Relaxed crystal structures

Ca4Mn3RuSi4 (P-4m2), relaxed in r2SCAN:
{"group": "P-4m2", "cell": {"a": 4.151, "c": 14.057}, "sites": [["Ca", "2g", 0, 0.5, 0.1695], ["Ca", "2g", 0, 0.5, 0.6619], ["Mn", "1a", 0, 0, 0], ["Mn", "1b", 0.5, 0.5, 0], ["Mn", "1c", 0.5, 0.5, 0.5], ["Ru", "1d", 0, 0, 0.5], ["Si", "2g", 0, 0.5, 0.4068], ["Si", "2g", 0, 0.5, 0.894]]}

MnRu2Te (Fm-3m), relaxed in r2SCAN:
{"group": "Fm-3m", "cell": {"a": 6.241}, "sites": [["Mn", "4a", 0, 0, 0], ["Te", "4b", 0.5, 0.5, 0.5], ["Ru", "8c", 0.25, 0.25, 0.25]]}

Mn2RuPt9 (P-3m1), relaxed in r2SCAN:
{"group": "P-3m1", "cell": {"a": 5.541, "c": 6.794}, "sites": [["Ru", "1a", 0, 0, 0], ["Mn", "2d", "1/3", "2/3", 0.3346], ["Pt", "3e", 0.5, 0, 0], ["Pt", "6i", 0.8338, 0.1662, 0.3325]]}

Mn2RuPd9 (P-3m1), relaxed in r2SCAN:
{"group": "P-3m1", "cell": {"a": 5.522, "c": 6.766}, "sites": [["Ru", "1a", 0, 0, 0], ["Mn", "2d", "1/3", "2/3", 0.3339], ["Pd", "3e", 0.5, 0, 0], ["Pd", "6i", 0.8337, 0.1663, 0.3323]]}

Mn2RuPd6Pt3 (P-3m1), relaxed in r2SCAN:
{"group": "P-3m1", "cell": {"a": 5.514, "c": 6.798}, "sites": [["Ru", "1a", 0, 0, 0], ["Mn", "2d", "1/3", "2/3", 0.333], ["Pt", "3e", 0.5, 0, 0], ["Pd", "6i", 0.8337, 0.1663, 0.3344]]}

Mn2RuPd3Pt6 (P-3m1), relaxed in r2SCAN:
{"group": "P-3m1", "cell": {"a": 5.53, "c": 6.787}, "sites": [["Ru", "1a", 0, 0, 0], ["Mn", "2d", "1/3", "2/3", 0.3348], ["Pd", "3e", 0.5, 0, 0], ["Pt", "6i", 0.8335, 0.1665, 0.3304]]}

Mn2RuPd9 (Cmmm), relaxed in r2SCAN:
{"group": "Cmmm", "cell": {"a": 16.564, "b": 5.514, "c": 3.91}, "sites": [["Ru", "2a", 0, 0, 0], ["Mn", "4g", 0.332, 0, 0], ["Pd", "2b", 0.5, 0, 0], ["Pd", "4g", 0.1659, 0, 0], ["Pd", "4f", 0.25, 0.25, 0.5], ["Pd", "8q", 0.083, 0.2498, 0.5]]}

Mn2RuPd7Pt2 (Cmmm), relaxed in r2SCAN:
{"group": "Cmmm", "cell": {"a": 16.568, "b": 5.514, "c": 3.919}, "sites": [["Ru", "2a", 0, 0, 0], ["Mn", "4g", 0.3317, 0, 0], ["Pd", "2b", 0.5, 0, 0], ["Pd", "4g", 0.1658, 0, 0], ["Pt", "4f", 0.25, 0.25, 0.5], ["Pd", "8q", 0.0826, 0.2496, 0.5]]}

Mn2RuPd4Pt5 (Cmmm), relaxed in r2SCAN:
{"group": "Cmmm", "cell": {"a": 16.583, "b": 5.521, "c": 3.923}, "sites": [["Ru", "2a", 0, 0, 0], ["Mn", "4g", 0.3325, 0, 0], ["Pt", "2b", 0.5, 0, 0], ["Pt", "4g", 0.1659, 0, 0], ["Pt", "4f", 0.25, 0.25, 0.5], ["Pd", "8q", 0.0825, 0.2492, 0.5]]}
